Relaxed structures: I4/mmm TiAl3(112) on P4/ncc Sr3SiO5(110)

4 cells of TiAl3(112) on 1 of Sr3SiO5(110), with [11-1] along [1-10]; the film is strained by −0.1% and −3.4% in the plane and +0.7% along its normal. The learned potential PET-MAD placed the film on the substrate, for up to three pairs of terminations. DFT then relaxed up to 6 Å on each side of the interface, with the rest of the substrate held and the rest of the film rigid, and the same atoms of each slab alone.

The interface (72 Al, 80 O, 16 Si, 48 Sr and 24 Ti atoms), relaxed in r2SCAN+rVV10:
240
Lattice="9.7616 0 0 0 10.7872 0 0 0 48" pbc="T T F"
O 6.823 2.917 7.348
O 7.824 8.396 7.338
Sr 7.28 5.255 7.524
Sr 7.367 10.729 7.517
Sr 4.749 2.405 7.848
Sr 0.114 7.836 7.847
O 9.662 4.803 8.17
O 4.971 10.264 8.15
O 9.488 0.909 8.366
O 5.175 6.287 8.351
O 3.806 4.108 9.38
O 1.08 9.508 9.393
Si 4.853 0.073 9.647
Sr 7.974 2.668 9.589
Si 4.896 5.316 9.617
Si 0.02 5.46 9.64
Sr 6.672 8.075 9.552
Si 9.753 10.717 9.629
Sr 1.767 2.731 9.727
O 8.55 6.54 9.734
Sr 3.108 8.113 9.727
O 6.092 1.139 9.782
O 3.524 0.998 9.886
O 1.353 6.383 9.867
O 6.298 4.517 9.968
O 8.35 9.922 9.978
O 4.945 9.66 10.75
O 9.683 4.288 10.774
O 0.391 0.925 10.877
O 4.489 6.309 10.864
Sr 4.915 2.737 11.44
Sr 9.722 8.127 11.439
Sr 2.449 0.073 12.093
O 7.398 2.451 12.112
O 2.43 2.983 12.066
Sr 7.368 5.364 12.068
Sr 2.429 5.469 12.091
O 7.244 7.842 12.103
O 2.448 8.368 12.065
Sr 7.269 10.756 12.068
Sr 0 2.697 12.703
Sr 4.881 8.09 12.703
O 4.632 0.995 13.239
O 5.129 4.399 13.239
O 0.248 6.388 13.239
O 9.513 9.792 13.239
O 1.274 0.995 14.264
O 8.488 4.399 14.264
O 3.607 6.388 14.264
O 6.154 9.792 14.264
Si 0 0 14.513
Si 4.881 0 14.513
Sr 3.071 2.697 14.513
Sr 6.69 2.697 14.513
Si 0 5.394 14.513
Si 4.881 5.394 14.513
Sr 1.81 8.09 14.513
Sr 7.952 8.09 14.513
O 8.488 0.995 14.761
O 1.274 4.399 14.761
O 6.154 6.388 14.761
O 3.607 9.792 14.761
O 5.129 0.995 15.786
O 4.632 4.399 15.786
O 9.513 6.388 15.786
O 0.248 9.792 15.786
Sr 0 2.697 16.322
Sr 4.881 8.09 16.322
Sr 7.321 0.075 16.953
O 2.44 2.415 16.953
O 7.321 2.979 16.953
Sr 2.44 5.318 16.953
Sr 7.321 5.469 16.953
O 2.44 7.809 16.953
O 7.321 8.372 16.953
Sr 2.44 10.712 16.953
Sr 4.881 2.697 17.584
Sr 0 8.09 17.584
O 9.513 0.995 18.12
O 0.248 4.399 18.12
O 5.129 6.388 18.12
O 4.632 9.792 18.12
O 6.154 0.995 19.145
O 3.607 4.399 19.145
O 8.488 6.388 19.145
O 1.274 9.792 19.145
Si 0 0 19.393
Si 4.881 0 19.393
Sr 1.81 2.697 19.393
Sr 7.952 2.697 19.393
Si 0 5.394 19.393
Si 4.881 5.394 19.393
Sr 3.071 8.09 19.393
Sr 6.69 8.09 19.393
O 3.607 0.995 19.642
O 6.154 4.399 19.642
O 1.274 6.388 19.642
O 8.488 9.792 19.642
O 0.248 0.995 20.667
O 9.513 4.399 20.667
O 4.632 6.388 20.667
O 5.129 9.792 20.667
Sr 4.897 2.717 21.176
Sr 9.744 8.11 21.177
Sr 2.474 0.066 21.806
O 2.497 2.961 21.826
Sr 2.406 5.459 21.805
O 2.379 8.354 21.826
O 7.3 2.466 21.873
Sr 7.345 5.333 21.862
O 7.344 7.859 21.871
Sr 7.295 10.727 21.86
Sr 0.012 2.691 22.475
Sr 4.866 8.085 22.472
O 4.777 0.914 22.901
O 0.104 6.309 22.912
O 5.159 4.45 23.002
O 9.477 9.844 23.014
O 1.39 0.977 24.024
O 3.485 6.37 24.024
Sr 3.172 2.729 24.238
O 8.425 4.392 24.167
Si 9.751 5.351 24.24
Sr 1.707 8.124 24.24
O 6.214 9.784 24.157
Si 4.889 10.745 24.23
Si 0.015 0.076 24.27
Sr 6.594 2.666 24.271
Si 4.862 5.467 24.261
Sr 8.042 8.057 24.266
O 3.669 9.633 24.347
O 8.618 1.224 24.422
O 1.207 4.235 24.358
O 6.022 6.614 24.406
O 4.723 0.995 25.455
O 4.571 4.494 25.512
O 0.157 6.385 25.468
O 0.31 9.895 25.525
Sr 9.624 2.787 26.062
Sr 5.023 8.176 26.056
Sr 2.483 0.043 26.271
Sr 2.408 5.436 26.273
O 2.163 2.618 26.842
O 2.726 8.026 26.851
Ti 2.353 2.68 28.66
Ti 2.478 8.074 28.659
Al 7.334 5.394 28.891
Al 7.333 10.775 28.89
Al 4.933 1.388 29.096
Al 4.93 3.991 29.085
Al 9.725 6.774 29.122
Al 9.727 9.399 29.113
Al 9.693 1.354 29.221
Ti 7.289 2.693 29.218
Al 9.709 4.036 29.219
Al 4.952 6.753 29.193
Ti 7.283 8.085 29.194
Al 4.951 9.412 29.202
Al 2.614 5.372 29.329
Al 2.622 10.774 29.332
Al 8.317 1.347 31.449
Al 1.025 2.695 31.413
Al 8.319 4.044 31.444
Ti 5.895 5.384 31.413
Al 8.335 6.738 31.419
Al 1.017 8.089 31.392
Al 8.335 9.439 31.415
Ti 0.994 10.783 31.448
Ti 5.894 10.786 31.414
Al 3.474 1.35 31.457
Al 5.889 2.692 31.457
Al 3.476 4.038 31.461
Ti 0.995 5.396 31.454
Al 3.467 6.744 31.466
Al 5.921 8.085 31.478
Al 3.468 9.429 31.475
Al 2.042 1.353 33.743
Al 6.923 1.353 33.743
Ti 4.482 2.695 33.741
Ti 9.363 2.695 33.741
Al 2.041 4.036 33.742
Al 6.922 4.036 33.742
Al 4.482 5.392 33.741
Al 9.363 5.392 33.741
Al 2.042 6.747 33.743
Al 6.923 6.747 33.743
Ti 4.482 8.089 33.741
Ti 9.363 8.089 33.741
Al 2.041 9.429 33.742
Al 6.922 9.429 33.742
Al 4.482 10.786 33.741
Al 9.363 10.786 33.741
Al 0.65 1.339 36.038
Al 5.531 1.339 36.038
Al 3.091 2.695 36.037
Al 7.972 2.695 36.037
Al 0.651 4.05 36.039
Al 5.532 4.05 36.039
Ti 3.091 5.392 36.037
Ti 7.972 5.392 36.037
Al 0.65 6.732 36.038
Al 5.531 6.732 36.038
Al 3.091 8.089 36.037
Al 7.972 8.089 36.037
Al 0.651 9.444 36.039
Al 5.532 9.444 36.039
Ti 3.091 10.785 36.037
Ti 7.972 10.785 36.037
Al 4.116 1.354 38.336
Al 8.997 1.354 38.336
Ti 1.668 2.695 38.337
Ti 6.549 2.695 38.337
Al 4.115 4.035 38.337
Al 8.996 4.035 38.337
Al 1.694 5.392 38.303
Al 6.575 5.392 38.303
Al 4.116 6.747 38.336
Al 8.997 6.747 38.336
Ti 1.668 8.089 38.337
Ti 6.549 8.089 38.337
Al 4.115 9.428 38.337
Al 8.996 9.428 38.337
Al 1.694 10.785 38.303
Al 6.575 10.785 38.303
Ti 0.28 0.001 40.572
Ti 5.161 0.001 40.572
Al 2.664 1.32 40.626
Al 7.544 1.32 40.626
Al 2.663 4.077 40.628
Al 7.544 4.077 40.628
Ti 0.28 5.394 40.572
Ti 5.161 5.394 40.572
Al 2.664 6.713 40.626
Al 7.544 6.713 40.626
Al 2.663 9.47 40.628
Al 7.544 9.47 40.628
Al 0.15 2.699 40.694
Al 5.03 2.699 40.694
Al 0.15 8.092 40.694
Al 5.03 8.092 40.694

The strained slab of I4/mmm TiAl3(112) alone (72 Al and 24 Ti atoms), relaxed in r2SCAN+rVV10:
96
Lattice="9.7616 0 0 0 10.7872 0 0 0 25.6" pbc="T T F"
Al 2.516 0 6.94
Al 7.397 0 6.94
Al 2.516 5.394 6.94
Al 7.397 5.394 6.94
Al 0.001 1.386 7.051
Al 4.882 1.386 7.051
Ti 2.401 2.697 7.121
Ti 7.282 2.697 7.121
Al 0.001 4.008 7.051
Al 4.882 4.008 7.051
Al 0.001 6.779 7.051
Al 4.882 6.779 7.051
Ti 2.401 8.09 7.121
Ti 7.282 8.09 7.121
Al 0.001 9.402 7.051
Al 4.882 9.402 7.051
Ti 1.02 0 9.326
Ti 5.901 0 9.326
Al 3.455 1.343 9.338
Al 8.336 1.343 9.338
Al 3.455 4.051 9.337
Al 8.336 4.051 9.337
Ti 1.02 5.394 9.326
Ti 5.901 5.394 9.326
Al 3.455 6.737 9.338
Al 8.336 6.737 9.338
Al 3.455 9.444 9.337
Al 8.336 9.444 9.337
Al 0.997 2.697 9.379
Al 5.877 2.697 9.379
Al 0.997 8.091 9.379
Al 5.877 8.091 9.379
Al 4.492 0.001 11.655
Al 9.373 0.001 11.655
Al 2.052 1.356 11.656
Al 6.933 1.356 11.656
Ti 4.492 2.697 11.655
Ti 9.373 2.697 11.655
Al 2.051 4.038 11.655
Al 6.932 4.038 11.655
Al 4.492 5.394 11.655
Al 9.373 5.394 11.655
Al 2.052 6.749 11.656
Al 6.933 6.749 11.656
Ti 4.492 8.091 11.655
Ti 9.373 8.091 11.655
Al 2.051 9.432 11.655
Al 6.932 9.432 11.655
Ti 3.101 0.001 13.951
Ti 7.982 0.001 13.951
Al 0.661 1.341 13.952
Al 5.541 1.341 13.952
Al 3.101 2.698 13.951
Al 7.982 2.698 13.951
Al 0.661 4.053 13.953
Al 5.542 4.053 13.953
Ti 3.101 5.394 13.951
Ti 7.982 5.394 13.951
Al 0.661 6.735 13.952
Al 5.541 6.735 13.952
Al 3.101 8.091 13.951
Al 7.982 8.091 13.951
Al 0.661 9.446 13.953
Al 5.542 9.446 13.953
Al 1.704 0.001 16.216
Al 6.585 0.001 16.216
Al 4.127 1.356 16.25
Al 9.007 1.356 16.25
Al 1.704 5.394 16.216
Al 6.585 5.394 16.216
Al 4.127 6.75 16.25
Al 9.007 6.75 16.25
Ti 1.678 2.698 16.251
Ti 6.559 2.698 16.251
Al 4.125 4.037 16.251
Al 9.006 4.037 16.251
Ti 1.678 8.091 16.251
Ti 6.559 8.091 16.251
Al 4.125 9.431 16.251
Al 9.006 9.431 16.251
Ti 0.29 0.003 18.486
Ti 5.171 0.003 18.486
Al 2.674 1.322 18.54
Al 7.555 1.322 18.54
Al 2.674 4.079 18.542
Al 7.555 4.079 18.542
Ti 0.29 5.397 18.486
Ti 5.171 5.397 18.486
Al 2.674 6.716 18.54
Al 7.555 6.716 18.54
Al 2.674 9.473 18.542
Al 7.555 9.473 18.542
Al 0.16 2.701 18.608
Al 5.041 2.701 18.608
Al 0.16 8.095 18.608
Al 5.041 8.095 18.608

The interface (72 Al, 80 O, 16 Si, 48 Sr and 24 Ti atoms), relaxed in r2SCAN+rVV10:
240
Lattice="9.7616 0 0 0 10.7872 0 0 0 48" pbc="T T F"
Sr 5.077 8.151 6.789
O 7.12 8.698 7.179
O 7.098 2.834 7.321
Sr 7.771 0.193 7.47
Sr 7.636 5.139 7.626
Sr 4.956 2.614 7.959
O 5.276 6.203 8.194
O 4.321 9.67 8.389
O 0.051 0.911 8.495
O 0.006 4.439 8.528
O 6.069 0.807 9.169
O 3.73 4.256 9.365
Si 4.945 5.325 9.559
Si 4.733 10.724 9.578
Sr 1.747 2.79 9.717
Sr 6.831 8.172 9.705
Si 0.106 0.001 9.841
Sr 8.052 2.581 9.765
O 6.244 4.34 9.842
Si 9.751 5.402 9.835
O 8.455 6.396 9.765
O 3.62 1.11 9.856
Sr 2.94 8.051 9.859
O 1.29 9.719 10.024
O 8.436 10.006 10.031
O 1.313 6.277 10.149
O 4.702 6.388 10.774
O 5.005 9.794 10.899
O 0.271 1.13 11.027
O 9.517 4.33 11.064
Sr 4.853 2.706 11.516
Sr 9.745 8.091 11.495
Sr 2.423 0.048 12.116
O 7.274 2.366 12.119
O 2.456 3 12.138
Sr 7.34 5.355 12.092
Sr 2.447 5.46 12.224
O 7.282 7.873 12.171
O 2.506 8.277 12.225
Sr 7.285 10.704 12.206
Sr 0 2.697 12.789
Sr 4.881 8.09 12.789
O 4.632 0.995 13.325
O 5.129 4.399 13.325
O 0.248 6.388 13.325
O 9.513 9.792 13.325
O 1.274 0.995 14.35
O 8.488 4.399 14.35
O 3.607 6.388 14.35
O 6.154 9.792 14.35
Si 0 0 14.599
Si 4.881 0 14.599
Sr 3.071 2.697 14.599
Sr 6.69 2.697 14.599
Si 0 5.394 14.599
Si 4.881 5.394 14.599
Sr 1.81 8.09 14.599
Sr 7.952 8.09 14.599
O 8.488 0.995 14.847
O 1.274 4.399 14.847
O 6.154 6.388 14.847
O 3.607 9.792 14.847
O 5.129 0.995 15.872
O 4.632 4.399 15.872
O 9.513 6.388 15.872
O 0.248 9.792 15.872
Sr 0 2.697 16.409
Sr 4.881 8.09 16.409
Sr 7.321 0.075 17.039
O 2.44 2.415 17.039
O 7.321 2.979 17.039
Sr 2.44 5.318 17.039
Sr 7.321 5.469 17.039
O 2.44 7.809 17.039
O 7.321 8.372 17.039
Sr 2.44 10.712 17.039
Sr 4.881 2.697 17.67
Sr 0 8.09 17.67
O 9.513 0.995 18.206
O 0.248 4.399 18.206
O 5.129 6.388 18.206
O 4.632 9.792 18.206
O 6.154 0.995 19.231
O 3.607 4.399 19.231
O 8.488 6.388 19.231
O 1.274 9.792 19.231
Si 0 0 19.48
Si 4.881 0 19.48
Sr 1.81 2.697 19.48
Sr 7.952 2.697 19.48
Si 0 5.394 19.48
Si 4.881 5.394 19.48
Sr 3.071 8.09 19.48
Sr 6.69 8.09 19.48
O 3.607 0.995 19.728
O 6.154 4.399 19.728
O 1.274 6.388 19.728
O 8.488 9.792 19.728
O 0.248 0.995 20.753
O 9.513 4.399 20.753
O 4.632 6.388 20.753
O 5.129 9.792 20.753
Sr 4.878 2.701 21.248
Sr 0.008 8.074 21.27
Sr 2.468 5.441 21.848
Sr 2.472 0.103 21.934
O 2.421 2.993 21.935
O 7.407 7.862 21.879
O 2.388 8.346 21.885
Sr 7.324 10.757 21.865
O 7.321 2.462 21.982
Sr 7.285 5.299 21.979
Sr -0.001 2.725 22.585
Sr 4.846 8.102 22.595
O 4.649 1.034 22.966
O 5.018 4.296 23.047
O 0.331 6.17 23.06
O 9.568 9.81 23.268
O 6.214 9.919 23.939
O 1.394 1.096 24.116
O 3.514 6.307 24.108
O 6.142 6.42 24.078
Sr 1.81 8.112 24.192
Sr 7.781 8.097 24.185
Si 4.868 10.783 24.225
Sr 3.187 2.765 24.337
O 8.556 4.323 24.318
Si 4.899 5.411 24.254
O 3.611 9.732 24.314
Sr 6.631 2.632 24.404
Si 0.116 0.12 24.459
Si 0.03 5.386 24.47
O 8.662 1.18 24.713
O 1.275 4.425 25.001
O 4.821 0.993 25.506
O 9.6 6.643 25.504
O 4.754 4.489 25.582
O 0.562 10.02 25.762
Sr 0.022 2.724 26.322
Sr 2.86 5.56 26.592
Sr 2.895 10.681 26.59
Sr 9.555 8.278 27.122
O 2.255 2.344 27.249
O 2.219 7.942 27.463
Ti 2.326 2.5 29.035
Ti 2.329 7.927 29.275
Al 7.263 5.229 29.51
Al 7.26 10.602 29.499
Al 4.854 1.213 29.688
Al 9.657 1.187 29.731
Al 4.843 3.837 29.666
Al 9.67 3.861 29.713
Al 4.842 6.602 29.717
Al 4.855 9.239 29.706
Ti 7.221 2.524 29.768
Al 2.432 5.18 29.788
Ti 7.213 7.923 29.843
Al 2.47 10.638 29.831
Al 9.649 6.581 29.867
Al 9.648 9.265 29.984
Al 3.384 1.177 32.022
Al 8.25 1.181 32.008
Al 0.945 2.531 31.971
Al 5.811 2.529 32.029
Al 3.38 3.886 32.008
Al 8.251 3.876 32.003
Ti 0.913 5.226 32.048
Ti 5.806 5.223 31.997
Al 3.374 6.559 32.006
Al 3.381 9.277 32.016
Ti 5.807 10.617 31.998
Al 8.239 6.577 32.061
Al 0.975 7.916 32.063
Al 5.791 7.918 32.055
Al 8.219 9.266 32.095
Ti 0.92 10.622 32.07
Al 1.954 1.187 34.333
Al 6.834 1.187 34.333
Ti 4.393 2.529 34.331
Ti 9.274 2.529 34.331
Al 1.953 3.869 34.332
Al 6.833 3.869 34.332
Al 4.393 5.226 34.331
Al 9.274 5.226 34.331
Al 1.954 6.58 34.333
Al 6.834 6.58 34.333
Ti 4.393 7.922 34.331
Ti 9.274 7.922 34.331
Al 1.953 9.263 34.332
Al 6.833 9.263 34.332
Al 4.393 10.619 34.331
Al 9.274 10.619 34.331
Al 0.562 1.173 36.628
Al 5.443 1.173 36.628
Al 3.003 2.529 36.627
Al 7.883 2.529 36.627
Al 0.563 3.884 36.629
Al 5.444 3.884 36.629
Ti 3.003 5.225 36.627
Ti 7.884 5.225 36.627
Al 0.562 6.566 36.628
Al 5.443 6.566 36.628
Al 3.003 7.922 36.627
Al 7.883 7.922 36.627
Al 0.563 9.277 36.629
Al 5.444 9.277 36.629
Ti 3.003 10.619 36.627
Ti 7.884 10.619 36.627
Al 4.028 1.187 38.926
Al 8.909 1.187 38.926
Ti 1.579 2.529 38.927
Ti 6.46 2.529 38.927
Al 4.027 3.868 38.927
Al 8.908 3.868 38.927
Al 1.606 5.225 38.893
Al 6.486 5.225 38.893
Al 4.028 6.581 38.926
Al 8.909 6.581 38.926
Ti 1.579 7.923 38.927
Ti 6.46 7.923 38.927
Al 4.027 9.262 38.927
Al 8.908 9.262 38.927
Al 1.606 10.619 38.893
Al 6.486 10.619 38.893
Al 2.575 1.153 41.216
Al 7.456 1.153 41.216
Al 2.575 3.91 41.218
Al 7.456 3.91 41.218
Ti 0.191 5.228 41.162
Ti 5.072 5.228 41.162
Al 2.575 6.547 41.216
Al 7.456 6.547 41.216
Al 2.575 9.304 41.218
Al 7.456 9.304 41.218
Ti 0.191 10.622 41.162
Ti 5.072 10.622 41.162
Al 0.061 2.532 41.284
Al 4.942 2.532 41.284
Al 0.061 7.926 41.284
Al 4.942 7.926 41.284
